Relaxed point defects in Sr2TaClO4 (Pbcm)

Each is one defect in a periodic cell, named by the atoms that it adds and removes. Nearby atoms may have rearranged, and its site needn't be the most stable one. Unless it was free, the lattice is the bulk crystal's, which may come from another functional.

La in place of one Sr atom (Cl8LaO32Sr15Ta8, charge -1), relaxed in r2SCAN:
64
Lattice="6.7757 -7.5766 0 -6.7757 -7.5766 0 0 0 -11.8105" pbc="T T T"
La -2.559 -5.683 -11.806
Ta -0.89 -1.978 -11.784
Sr -4.261 -9.623 -11.738
O 1.979 -11.849 -11.463
O 4.797 -8.1 -11.406
O -2.121 -8.053 -11.32
O 2.051 -4.481 -11.061
O 0.208 -9.654 -10.384
O -0.617 -5.436 -10.449
O -0.276 -13.389 -10.323
O 0.262 -2.02 -10.316
Sr -0.893 -7.621 -8.958
Sr 0.987 -11.507 -8.877
Cl 3.594 -9.973 -8.889
Cl -3.6 -6.153 -8.852
Sr 0.967 -3.965 -8.875
Cl -3.175 -9.914 -8.782
Sr 5.823 -7.753 -8.845
Cl 3.281 -6.26 -8.68
O -0.236 -13.391 -7.388
O 0.346 -9.563 -7.439
O -0.251 -5.798 -7.394
O 0.323 -2.01 -7.347
O 1.989 -11.831 -6.265
O -1.9 -8.019 -6.265
O 4.881 -8.061 -6.202
O 1.972 -4.252 -6.247
Ta -0.772 -9.453 -5.96
Ta 0.867 -13.259 -5.905
Sr -4.13 -9.483 -5.894
Sr 2.646 -9.459 -5.924
Sr -2.565 -5.685 -5.905
Ta 0.859 -5.682 -5.906
Sr 4.219 -5.682 -5.907
Ta -0.772 -1.914 -5.856
O -1.894 -10.883 -5.616
O 1.971 -7.114 -5.566
O -1.9 -3.349 -5.551
O -4.788 -7.112 -5.546
O 0.324 -9.357 -4.469
O -0.237 -13.127 -4.424
O -0.251 -5.566 -4.418
O 0.342 -1.802 -4.375
Cl 3.278 -5.102 -3.135
Sr -0.953 -11.184 -2.967
Cl 3.608 -9.033 -3.034
Cl -3.601 -5.215 -2.955
Cl -3.183 -8.967 -2.931
Sr -5.79 -7.438 -2.934
Sr 0.975 -7.407 -2.946
Sr -0.904 -3.744 -2.86
O -0.276 -13.122 -1.489
O 0.27 -9.35 -1.499
O -0.611 -5.927 -1.362
O 0.215 -1.728 -1.429
O 2.065 -6.894 -0.766
O -2.111 -3.312 -0.485
O -1.984 -10.825 -0.417
O -4.806 -7.097 -0.345
Sr 2.509 -9.311 -0.068
Ta 0.817 -13.257 -0.001
Ta -0.886 -9.377 -0.031
Ta 0.768 -5.701 0
Sr 4.118 -5.676 -0.005

La in place of one Sr atom (Cl8LaO32Sr15Ta8, atomic moments summing to 0.6 μB), relaxed in r2SCAN:
64
Lattice="6.7757 -7.5766 0 -6.7757 -7.5766 0 0 0 -11.8105" pbc="T T T"
Sr 2.554 -9.528 -11.769
La -2.665 -5.684 -11.808
Ta -0.856 -1.866 -11.802
O -1.944 -8.024 -11.485
O 1.887 -4.232 -11.471
O 4.742 -8.073 -11.396
O 2.157 -11.991 -11.254
O -0.367 -5.802 -10.365
O -0.385 -13.195 -10.344
O 0.278 -9.613 -10.348
O 0.262 -1.983 -10.337
Sr 1.01 -11.531 -8.87
Cl -3.182 -9.919 -8.903
Sr 5.79 -7.653 -8.901
Cl 3.144 -6.138 -8.861
Sr 0.994 -3.903 -8.865
Cl 3.607 -9.927 -8.823
Sr -0.925 -7.76 -8.835
Cl -3.488 -6.21 -8.846
O -0.248 -13.386 -7.392
O 0.308 -9.616 -7.374
O -0.256 -5.804 -7.394
O 0.324 -1.99 -7.403
O 1.998 -11.841 -6.276
O -1.902 -8.052 -6.254
O 4.844 -8.028 -6.279
O 1.97 -4.247 -6.271
Ta 0.861 -13.255 -5.911
Sr -4.147 -9.459 -5.908
Ta -0.793 -9.489 -5.886
Sr 2.628 -9.475 -5.905
Sr -2.558 -5.68 -5.909
Ta 0.851 -5.678 -5.91
Sr 4.195 -5.677 -5.911
Ta -0.794 -1.869 -5.929
O 1.967 -7.111 -5.556
O -1.904 -3.306 -5.562
O -1.934 -10.905 -5.54
O -4.783 -7.095 -5.546
O -0.25 -13.121 -4.432
O 0.323 -9.37 -4.41
O -0.255 -5.551 -4.424
O 0.302 -1.743 -4.438
Cl -3.181 -9.002 -2.994
Sr 0.992 -7.452 -2.957
Cl -3.497 -5.151 -2.964
Cl 3.135 -5.213 -2.97
Sr -0.935 -3.603 -2.982
Sr -0.986 -11.282 -2.913
Cl 3.591 -9.018 -2.914
Sr -5.78 -7.397 -2.944
O -0.406 -13.327 -1.485
O 0.257 -9.361 -1.478
O -0.375 -5.562 -1.45
O 0.274 -1.737 -1.462
O -4.649 -6.924 -0.545
O -2.053 -10.859 -0.431
O 1.899 -7.117 -0.361
O -1.943 -3.346 -0.334
Sr -4.22 -9.406 -0.058
Ta 0.758 -13.221 -0.015
Ta -0.855 -9.506 -0.013
Ta 0.789 -5.68 -0.005
Sr 4.158 -5.681 -0.014

La in place of one Sr atom (Cl16LaO64Sr31Ta16, charge +1), relaxed in r2SCAN:
128
Lattice="0 7.5766 -11.8105 0 7.5766 11.8105 13.5514 7.5766 0" pbc="T T T"
Cl 3.271 9.039 -8.953
Cl 10.353 12.809 -8.865
Sr 12.558 15.001 -8.85
Sr 7.774 11.235 -8.839
O 0.296 5.553 -7.388
O 6.499 9.345 -7.4
O 7.069 13.137 -7.387
O 13.28 16.915 -7.387
O 4.837 7.107 -6.28
O 1.964 10.885 -6.285
O 8.728 10.895 -6.268
O 11.611 14.683 -6.27
Sr 2.604 5.68 -5.906
Ta 0.831 9.467 -5.903
Sr 4.185 9.472 -5.89
Ta 7.604 9.468 -5.909
Ta 5.958 13.258 -5.907
Sr 9.386 13.258 -5.906
Ta 12.739 13.259 -5.906
Sr 10.955 17.046 -5.904
O 1.962 8.044 -5.55
O 4.831 11.834 -5.544
O 11.611 11.834 -5.543
O 8.729 15.622 -5.544
O 0.295 5.812 -4.425
O 6.494 9.593 -4.43
O 7.068 13.382 -4.426
O 13.271 17.177 -4.424
Sr 0.99 7.725 -2.951
Cl 3.208 9.914 -2.953
Cl 9.984 9.914 -2.95
Sr 5.791 11.505 -2.963
Sr 12.559 11.516 -2.962
Sr 7.776 15.281 -2.973
Sr 12.56 19.091 -2.952
Cl 3.586 6.097 -2.922
Sr 7.766 7.725 -2.95
Cl 3.582 13.72 -2.94
Cl 10.354 13.707 -2.945
Cl 9.939 17.505 -2.929
O 0.294 5.799 -1.481
O 7.045 5.788 -1.467
O 6.482 9.598 -1.48
O 13.295 9.591 -1.482
O 0.294 13.415 -1.468
O 7.062 13.382 -1.485
O 13.262 17.176 -1.481
O 6.412 17.157 -1.437
O 1.95 8.046 -0.363
O 8.716 8.042 -0.365
O 11.609 11.823 -0.371
O 4.826 11.853 -0.362
O 8.702 15.615 -0.357
O 11.603 19.414 -0.359
O 4.824 4.191 -0.305
O 2.035 15.661 -0.341
Ta 0.838 1.893 -0.001
Sr 2.585 5.701 0.012
Ta 5.947 5.656 0.017
Sr 9.381 5.691 0.002
Ta 0.82 9.469 -0.001
Sr 4.178 9.469 -0.001
Ta 7.592 9.469 -0.001
Sr 10.941 9.469 -0.001
Sr 2.584 13.235 -0.014
Sr 9.381 13.246 -0.004
Ta 5.946 13.281 -0.019
Ta 12.727 13.251 -0.007
La 4.195 17.043 0
Ta 7.595 17.045 -0.001
Sr 10.956 17.046 0.001
Ta 12.727 20.841 0.006
O 2.039 3.274 0.338
O 4.817 14.742 0.303
O 4.825 7.083 0.359
O 11.608 7.116 0.37
O 1.949 10.892 0.362
O 8.716 10.896 0.364
O 11.604 14.678 0.358
O 8.7 18.476 0.359
O 6.402 16.93 1.428
O 0.295 5.523 1.466
O 7.063 5.559 1.484
O 6.481 9.339 1.478
O 13.294 9.349 1.48
O 0.293 13.14 1.48
O 7.043 13.152 1.465
O 13.262 16.915 1.479
Cl 3.582 5.217 2.938
Cl 9.984 9.027 2.949
Sr 7.764 11.213 2.948
Cl 3.585 12.839 2.922
Cl 10.345 12.814 2.946
Cl 9.937 16.587 2.929
Sr 0.987 3.646 2.977
Sr 5.789 7.434 2.96
Cl 3.207 9.026 2.951
Sr 0.989 11.213 2.95
Sr 5.828 14.982 2.988
Sr 12.559 15.001 2.951
O 0.294 5.559 4.424
O 6.494 9.344 4.428
O 7.066 13.13 4.422
O 13.271 16.914 4.422
O 4.83 7.105 5.541
O 1.961 10.894 5.549
O 8.727 10.896 5.545
O 11.608 14.684 5.543
Sr 2.606 5.681 5.905
Ta 0.831 9.471 5.902
Sr 4.185 9.467 5.888
Ta 7.605 9.471 5.907
Ta 5.96 13.258 5.905
Sr 9.385 13.258 5.905
Ta 12.734 13.259 5.905
Sr 10.955 17.049 5.902
O 1.964 8.054 6.284
O 4.838 11.832 6.278
O 11.608 11.833 6.266
O 8.728 15.62 6.264
O 0.294 5.805 7.385
O 6.499 9.592 7.397
O 7.066 13.386 7.387
O 13.279 17.177 7.386
Sr 0.987 7.715 8.833
Sr 5.831 11.531 8.822
Cl 10.347 13.701 8.863
Cl 3.275 9.896 8.952

La in place of one Sr atom (Cl8LaO32Sr15Ta8, atomic moments summing to 0.6 μB), relaxed in HSE06:
64
Lattice="6.7757 -7.5766 0 -6.7757 -7.5766 0 0 0 -11.8105" pbc="T T T"
Sr 2.548 -9.527 -11.766
La -2.664 -5.683 -11.807
Ta -0.861 -1.871 -11.803
O -1.943 -8.018 -11.489
O 1.881 -4.236 -11.476
O 4.747 -8.078 -11.406
O 2.163 -11.995 -11.258
O -0.375 -13.192 -10.356
O 0.267 -9.615 -10.354
O -0.363 -5.805 -10.368
O 0.256 -1.98 -10.346
Sr 1.01 -11.526 -8.876
Cl -3.202 -9.896 -8.905
Sr 5.79 -7.643 -8.903
Cl -3.468 -6.2 -8.852
Cl 3.16 -6.119 -8.862
Sr 0.992 -3.893 -8.863
Cl 3.587 -9.906 -8.824
Sr -0.919 -7.753 -8.828
O -0.239 -13.387 -7.388
O 0.301 -9.621 -7.367
O -0.247 -5.803 -7.385
O 0.315 -1.991 -7.396
O 1.992 -11.843 -6.268
O 4.848 -8.027 -6.268
O 1.966 -4.247 -6.261
O -1.898 -8.053 -6.245
Ta 0.864 -13.255 -5.911
Sr -4.149 -9.459 -5.91
Ta -0.798 -9.489 -5.886
Sr 2.626 -9.476 -5.906
Sr -2.555 -5.68 -5.909
Ta 0.857 -5.678 -5.909
Sr 4.198 -5.677 -5.911
Ta -0.799 -1.869 -5.929
O -1.929 -10.905 -5.551
O -4.788 -7.094 -5.553
O 1.964 -7.111 -5.562
O -1.901 -3.306 -5.57
O -0.241 -13.12 -4.437
O 0.315 -9.368 -4.418
O -0.247 -5.552 -4.431
O 0.295 -1.74 -4.445
Cl -3.202 -9.019 -2.995
Sr 0.988 -7.462 -2.954
Cl -3.477 -5.162 -2.957
Cl 3.151 -5.233 -2.972
Sr -0.926 -3.611 -2.988
Sr -0.985 -11.292 -2.911
Cl 3.572 -9.039 -2.913
Sr -5.784 -7.403 -2.939
O -0.399 -13.331 -1.477
O 0.247 -9.36 -1.469
O 0.265 -1.737 -1.456
O -0.37 -5.559 -1.445
O -4.644 -6.921 -0.544
O -2.046 -10.855 -0.421
O 1.893 -7.114 -0.351
O -1.938 -3.352 -0.325
Sr -4.223 -9.408 -0.061
Ta 0.768 -13.221 -0.017
Ta -0.863 -9.499 -0.01
Ta 0.788 -5.68 -0.004
Sr 4.165 -5.681 -0.016

La in place of one Sr atom (Cl8LaO32Sr15Ta8, charge -1), loosely relaxed in HSE06:
64
Lattice="6.7757 -7.5766 0 -6.7757 -7.5766 0 0 0 -11.8105" pbc="T T T"
La -2.543 -5.683 -11.805
Ta 0.761 -5.701 -11.809
Ta -0.897 -1.974 -11.79
Sr -4.267 -9.63 -11.729
O 1.986 -11.853 -11.473
O 4.801 -8.098 -11.424
O -2.117 -8.054 -11.326
O 2.042 -4.488 -11.057
O -0.621 -5.425 -10.454
O 0.199 -9.66 -10.388
O -0.265 -13.386 -10.334
O 0.248 -2.027 -10.328
Sr -0.885 -7.611 -8.961
Sr 0.985 -11.497 -8.876
Cl 3.575 -9.949 -8.894
Sr 5.832 -7.741 -8.851
Cl -3.578 -6.123 -8.862
Sr 0.964 -3.961 -8.88
Cl -3.197 -9.894 -8.78
Cl 3.305 -6.25 -8.675
O -0.224 -13.391 -7.382
O 0.337 -9.566 -7.426
O -0.239 -5.801 -7.388
O 0.312 -2.013 -7.347
O 1.986 -11.831 -6.257
O 4.883 -8.062 -6.205
O -1.896 -8.019 -6.248
O 1.969 -4.253 -6.242
Ta -0.778 -9.454 -5.955
Ta 0.873 -13.259 -5.905
Sr -4.132 -9.484 -5.899
Sr 2.644 -9.459 -5.919
Sr -2.56 -5.685 -5.907
Ta 0.865 -5.683 -5.906
Sr 4.225 -5.682 -5.906
Ta -0.78 -1.913 -5.862
O -1.891 -10.882 -5.613
O -4.79 -7.112 -5.553
O 1.968 -7.113 -5.569
O -1.896 -3.349 -5.568
O 0.312 -9.354 -4.468
O -0.225 -13.127 -4.429
O -0.239 -5.564 -4.424
O 0.333 -1.8 -4.388
Cl 3.301 -5.111 -3.139
Sr -0.945 -11.195 -2.961
Cl 3.586 -9.054 -3.036
Cl -3.202 -8.988 -2.927
Sr -5.794 -7.448 -2.936
Sr 0.971 -7.411 -2.939
Cl -3.577 -5.244 -2.946
Sr -0.896 -3.752 -2.859
O -0.266 -13.125 -1.478
O 0.254 -9.343 -1.486
O -0.614 -5.937 -1.356
O 0.209 -1.726 -1.426
O 2.055 -6.886 -0.768
O -2.106 -3.311 -0.48
O -1.982 -10.828 -0.401
O -4.8 -7.093 -0.337
Sr 2.503 -9.304 -0.075
Ta 0.829 -13.257 -0.001
Ta -0.895 -9.381 -0.024
Sr 4.109 -5.677 -0.006
